Relaxed surfaces of Ca3Rb2Si4Te4O24 (R-3)

Miller indices refer to the conventional cell with roughly a = 5.0 Å, c = 64.9 Å. A slab's termination, or an adsorbate's site, needn't be the most stable one. Unless it was free, the lattice is the bulk crystal's, which may come from another functional.

A (0001) slab (6 Ca, 48 O, 4 Rb, 8 Si and 8 Te atoms), relaxed in r2SCAN+rVV10 with the first 38 atoms held:
74
Lattice="4.9565 0 0 -2.4782 4.2924 0 0 0 57.9926" pbc="T T F"
Ca 0 0 18.193
O 3.091 0.082 19.662
O 1.004 1.575 19.662
O 3.34 2.636 19.662
Si 2.478 1.431 20.69
Te 0 2.862 20.69
O 1.867 0.082 21.719
O 3.952 1.576 21.719
O 1.616 2.635 21.719
Ca 0 0 23.185
O 0.85 1.644 24.664
O -1.479 2.734 24.664
O 0.629 4.207 24.664
Te 2.478 1.431 25.687
Si 0 2.862 25.701
O -0.913 1.737 26.752
O 1.431 2.634 26.752
O -0.518 4.215 26.752
Rb 0 0 28.437
Rb 0 2.862 29.556
O 3.526 0.228 31.24
O 0.913 1.125 31.24
O 2.996 2.939 31.24
Si 0 0 32.291
Te 2.478 1.431 32.306
O 1.479 0.128 33.328
O 4.106 1.217 33.328
O 1.849 2.947 33.328
Ca 0 2.862 34.807
O 3.341 0.227 36.274
O 1.005 1.286 36.274
O 3.089 2.78 36.274
Te 0 0 37.302
Si 2.478 1.431 37.302
O 1.616 0.226 38.331
O 3.953 1.287 38.331
O 1.866 2.78 38.331
Ca 0 2.862 39.799
Rb 0 0 7.968
O 3.006 0.075 9.635
O 1.04 1.651 9.635
O 3.388 2.566 9.635
Si 2.478 1.431 10.676
Te 0 2.862 10.702
O 1.85 0.087 11.72
O 3.956 1.558 11.72
O 1.629 2.647 11.72
Ca 0 0 13.2
O 0.862 1.658 14.667
O -1.474 2.717 14.667
O 0.611 4.21 14.667
Te 2.478 1.431 15.696
Si 0 2.862 15.696
O -0.862 1.657 16.725
O 1.474 2.718 16.725
O -0.612 4.21 16.725
O 3.482 0.144 41.268
O 0.862 1.205 41.268
O 3.091 2.944 41.268
Si 0 0 42.296
Te 2.478 1.431 42.296
O 1.474 0.145 43.325
O 4.094 1.204 43.325
O 1.867 2.944 43.325
Ca 0 2.862 44.792
O 3.328 0.215 46.273
O 1 1.303 46.273
O 3.107 2.775 46.273
Te 0 0 47.29
Si 2.478 1.431 47.316
O 1.568 0.296 48.357
O 3.916 1.21 48.357
O 1.95 2.787 48.357
Rb 0 2.862 50.025
